Relaxed structures: NaO3

Hydrostatic pressure was applied to NaO3. The atoms and the lattice relaxed at each pressure.

NaO3 (P21), relaxed in AM05 (VASP):
{"group": "P2_1", "cell": {"a": 4.472, "b": 4.256, "c": 6.167, "beta": 106.67}, "sites": [["Na", "2a", 0.1549, 0.9769, 0.765], ["O", "2a", 0.103, 0.9738, 0.3546], ["O", "2a", 0.3248, 0.2579, 0.1341], ["O", "2a", 0.3513, 0.0063, 0.2736]]}

NaO3 (P21), relaxed in HISS (our DFT code) (doubtful: it relaxed to a cell whose proportions differ from the given one's by over 8%):
{"group": "P2_1", "cell": {"a": 4.431, "b": 4.377, "c": 5.764, "beta": 108.06}, "sites": [["Na", "2a", 0.1557, 0.968, 0.7638], ["O", "2a", 0.0759, 0.958, 0.32], ["O", "2a", 0.3212, 0.2767, 0.1509], ["O", "2a", 0.3324, 0.0123, 0.2608]]}

NaO3 (P21), relaxed in optB88-vdW (CP2K):
{"group": "P2_1", "cell": {"a": 4.409, "b": 4.137, "c": 6.183, "beta": 108.13}, "sites": [["Na", "2a", 0.152, 0.9753, 0.7723], ["O", "2a", 0.1184, 0.9715, 0.3694], ["O", "2a", 0.3222, 0.2639, 0.1305], ["O", "2a", 0.3691, 0.0042, 0.2822]]}

NaO3 (P21), at 5 GPa, relaxed in r2SCAN (our DFT code) (doubtful: two programs disagree under PBEsol):
{"group": "P2_1", "cell": {"a": 4.112, "b": 3.71, "c": 6.166, "beta": 108.23}, "sites": [["Na", "2a", 0.1598, 0.9873, 0.7615], ["O", "2a", 0.1645, 0.9764, 0.3899], ["O", "2a", 0.2993, 0.2608, 0.1135], ["O", "2a", 0.3801, 0.9904, 0.2673]]}

NaO3 (P21), at 5 GPa, relaxed in PBEsol (our DFT code) (doubtful: two programs disagree under PBEsol):
{"group": "P2_1", "cell": {"a": 4.216, "b": 3.703, "c": 6.122, "beta": 108.02}, "sites": [["Na", "2a", 0.161, 0.9829, 0.7667], ["O", "2a", 0.1532, 0.9739, 0.3875], ["O", "2a", 0.3076, 0.2644, 0.1193], ["O", "2a", 0.3775, 0.9937, 0.2749]]}

NaO3 (P21), at 5 GPa, relaxed in AM05 (VASP) (doubtful: the cell's symmetry or starting geometry may have kept it from a lower structure):
{"group": "P2_1", "cell": {"a": 4.241, "b": 3.777, "c": 6.159, "beta": 107.95}, "sites": [["Na", "2a", 0.1602, 0.9835, 0.7662], ["O", "2a", 0.1482, 0.9747, 0.385], ["O", "2a", 0.3095, 0.262, 0.12], ["O", "2a", 0.375, 0.9947, 0.2746]]}

NaO3 (P21), at 5 GPa, relaxed in HSE06 (our DFT code) (doubtful: the cell's symmetry or starting geometry may have kept it from a lower structure):
{"group": "P2_1", "cell": {"a": 4.289, "b": 3.616, "c": 6.187, "beta": 107.56}, "sites": [["Na", "2a", 0.1697, 0.9847, 0.7641], ["O", "2a", 0.1553, 0.9758, 0.3841], ["O", "2a", 0.303, 0.2621, 0.1196], ["O", "2a", 0.3708, 0.9923, 0.2714]]}

NaO3 (P21), at 5 GPa, relaxed in optB88-vdW (CP2K) (doubtful: the cell's symmetry or starting geometry may have kept it from a lower structure):
{"group": "P2_1", "cell": {"a": 4.177, "b": 3.73, "c": 6.222, "beta": 108.58}, "sites": [["Na", "2a", 0.1586, 0.9828, 0.7675], ["O", "2a", 0.1595, 0.9734, 0.3926], ["O", "2a", 0.3018, 0.2674, 0.1146], ["O", "2a", 0.3856, 0.9913, 0.274]]}

NaO3 (P21), at 10 GPa, relaxed in r2SCAN (our DFT code) (doubtful: the cells may differ in a second way, such as a distortion that only some of them made, so their differences needn't come from the stated change):
{"group": "P2_1", "cell": {"a": 3.358, "b": 4.324, "c": 5.451, "beta": 96.76}, "sites": [["Na", "2a", 0.3273, 0.4891, 0.2805], ["O", "2a", 0.1436, 0.5265, 0.7615], ["O", "2a", 0.1768, 0.9974, 0.409], ["O", "2a", 0.2063, 0.2721, 0.8995]]}

NaO3 (P21), at 10 GPa, relaxed in PBEsol (our DFT code) (doubtful: the cells may differ in a second way, such as a distortion that only some of them made, so their differences needn't come from the stated change):
{"group": "P2_1", "cell": {"a": 3.366, "b": 4.34, "c": 5.439, "beta": 95.88}, "sites": [["Na", "2a", 0.3351, 0.4895, 0.2795], ["O", "2a", 0.1399, 0.5249, 0.7616], ["O", "2a", 0.1778, 0.9992, 0.4083], ["O", "2a", 0.1946, 0.2716, 0.8999]]}

NaO3 (P21), at 10 GPa, relaxed in AM05 (VASP) (doubtful: the cells may differ in a second way, such as a distortion that only some of them made, so their differences needn't come from the stated change):
{"group": "P2_1", "cell": {"a": 3.388, "b": 4.374, "c": 5.48, "beta": 95.84}, "sites": [["Na", "2a", 0.3352, 0.4893, 0.2786], ["O", "2a", 0.1382, 0.5245, 0.7615], ["O", "2a", 0.1779, 0.9995, 0.4081], ["O", "2a", 0.1944, 0.2718, 0.8991]]}

NaO3 (P21), at 10 GPa, relaxed in HSE06 (our DFT code) (doubtful: the cells may differ in a second way, such as a distortion that only some of them made, so their differences needn't come from the stated change):
{"group": "P2_1", "cell": {"a": 3.408, "b": 4.341, "c": 5.451, "beta": 95.83}, "sites": [["Na", "2a", 0.3469, 0.4895, 0.2794], ["O", "2a", 0.1276, 0.5234, 0.7653], ["O", "2a", 0.1789, 0.9991, 0.4024], ["O", "2a", 0.1816, 0.2731, 0.8994]]}

NaO3 (P21), at 10 GPa, relaxed in optB88-vdW (CP2K) (doubtful: the cells may differ in a second way, such as a distortion that only some of them made, so their differences needn't come from the stated change):
{"group": "P2_1", "cell": {"a": 3.38, "b": 4.354, "c": 5.517, "beta": 97.12}, "sites": [["Na", "2a", 0.3132, 0.4924, 0.2797], ["O", "2a", 0.1558, 0.5284, 0.7619], ["O", "2a", 0.1755, 0.997, 0.4112], ["O", "2a", 0.2231, 0.2673, 0.9023]]}

NaO3 (P21), at 20 GPa, relaxed in r2SCAN (our DFT code) (doubtful: the cell's symmetry or starting geometry may have kept it from a lower structure):
{"group": "P2_1", "cell": {"a": 4.061, "b": 3.185, "c": 5.889, "beta": 107.58}, "sites": [["Na", "2a", 0.1768, 0.9634, 0.7626], ["O", "2a", 0.1922, 0.9587, 0.3999], ["O", "2a", 0.2726, 0.3001, 0.0961], ["O", "2a", 0.3874, 0.9927, 0.2568]]}

NaO3 (P21), at 20 GPa, relaxed in PBEsol (our DFT code) (doubtful: the cell's symmetry or starting geometry may have kept it from a lower structure):
{"group": "P2_1", "cell": {"a": 4.107, "b": 3.157, "c": 5.875, "beta": 107.8}, "sites": [["Na", "2a", 0.1785, 0.9611, 0.7656], ["O", "2a", 0.1893, 0.9568, 0.401], ["O", "2a", 0.2739, 0.3038, 0.0982], ["O", "2a", 0.3856, 0.9931, 0.2607]]}

NaO3 (P21), at 20 GPa, relaxed in AM05 (VASP) (doubtful: the cell's symmetry or starting geometry may have kept it from a lower structure):
{"group": "P2_1", "cell": {"a": 4.13, "b": 3.174, "c": 5.91, "beta": 107.68}, "sites": [["Na", "2a", 0.1789, 0.9611, 0.7659], ["O", "2a", 0.1881, 0.9568, 0.4008], ["O", "2a", 0.2744, 0.3035, 0.0985], ["O", "2a", 0.3847, 0.9935, 0.2609]]}

NaO3 (P21), at 20 GPa, relaxed in HSE06 (our DFT code) (doubtful: the cell's symmetry or starting geometry may have kept it from a lower structure):
{"group": "P2_1", "cell": {"a": 4.12, "b": 3.155, "c": 5.913, "beta": 107.11}, "sites": [["Na", "2a", 0.179, 0.9666, 0.7623], ["O", "2a", 0.1894, 0.9612, 0.3977], ["O", "2a", 0.2767, 0.2949, 0.1004], ["O", "2a", 0.3828, 0.9922, 0.2583]]}

NaO3 (P21), at 20 GPa, relaxed in HISS (our DFT code) (doubtful: the cell's symmetry or starting geometry may have kept it from a lower structure):
{"group": "P2_1", "cell": {"a": 4.138, "b": 3.101, "c": 5.879, "beta": 106.9}, "sites": [["Na", "2a", 0.18, 0.9643, 0.7605], ["O", "2a", 0.1938, 0.9599, 0.3969], ["O", "2a", 0.2756, 0.2971, 0.0996], ["O", "2a", 0.3818, 0.9936, 0.2557]]}

NaO3 (P21), at 20 GPa, relaxed in optB88-vdW (CP2K) (doubtful: the cell's symmetry or starting geometry may have kept it from a lower structure):
{"group": "P2_1", "cell": {"a": 4.122, "b": 3.191, "c": 5.929, "beta": 107.86}, "sites": [["Na", "2a", 0.1781, 0.9565, 0.7681], ["O", "2a", 0.1858, 0.9557, 0.4026], ["O", "2a", 0.2727, 0.3102, 0.0954], ["O", "2a", 0.3895, 0.9925, 0.2614]]}
